Relaxed point defects in MgZr2HfN4 (P42/mmc)

Each is one defect in a periodic cell, named by the atoms that it adds and removes. Nearby atoms may have rearranged, and its site needn't be the most stable one. Unless it was free, the lattice is the bulk crystal's, which may come from another functional.

One interstitial H atom (HHf8Mg8N32Zr16), relaxed in r2SCAN with the lattice free:
65
Lattice="9.0498 -0.0017 0.0001 -0.0017 9.0513 0.0008 -4.524 -4.524 9.0648" pbc="T T T"
N 4.511 0.003 0.015
Zr 6.777 0.007 0.005
N 2.258 2.256 0.037
Hf 4.519 2.276 0.008
N 6.779 2.268 0.01
Hf 9.04 2.261 0.011
Zr 2.251 4.526 0.006
Zr 6.779 4.53 0.007
N 9.04 4.522 0.004
N 2.243 6.787 0.011
Hf 4.505 6.787 0.005
N 6.773 6.791 0.018
Hf 9.033 6.784 0.006
Zr 2.236 9.044 0.008
N 2.152 -0.066 2.228
N 4.573 2.358 2.184
Mg -0.024 0.001 2.277
Mg 4.53 -0.017 2.261
N 6.77 0.002 2.304
Zr 2.271 2.243 2.318
N -0.001 2.274 2.26
Zr 6.778 2.274 2.266
Mg -0.01 4.524 2.277
N 2.239 4.515 2.311
Mg 4.512 4.537 2.277
N 6.783 4.532 2.301
N -0.022 6.779 2.251
Zr 2.236 6.787 2.265
N 4.51 6.793 2.256
Zr 6.78 6.783 2.274
H 3.372 1.143 3.43
N 6.775 -2.264 4.544
N 2.256 -2.234 4.533
Hf 2.27 0.031 4.517
Zr 4.48 2.243 4.516
N 6.744 2.259 4.532
Zr -0.023 -2.258 4.55
Zr 4.53 -2.262 4.559
N 4.583 -0.068 4.641
Hf -2.274 -0.015 4.558
N 0.001 0.018 4.554
Zr -0.034 2.281 4.555
N 2.162 2.366 4.628
N -0.021 4.533 4.559
Hf 2.232 4.544 4.555
N 4.496 4.514 4.557
Hf 6.774 4.539 4.551
Zr -2.272 -2.26 6.815
N -0.011 -2.254 6.83
N 4.516 -2.269 6.843
Zr 2.253 -2.248 6.813
N -2.266 0.001 6.795
Mg -0.006 0.007 6.803
N 2.245 0.015 6.773
Mg 4.516 -0.002 6.815
Zr -2.284 2.262 6.813
N -0.018 2.277 6.837
Zr 2.239 2.276 6.822
N 4.499 2.268 6.823
N -2.281 4.528 6.784
Mg -0.02 4.536 6.816
N 2.236 4.537 6.792
Mg 4.507 4.522 6.804
N -0.009 0.014 9.063
N 4.501 4.524 9.064
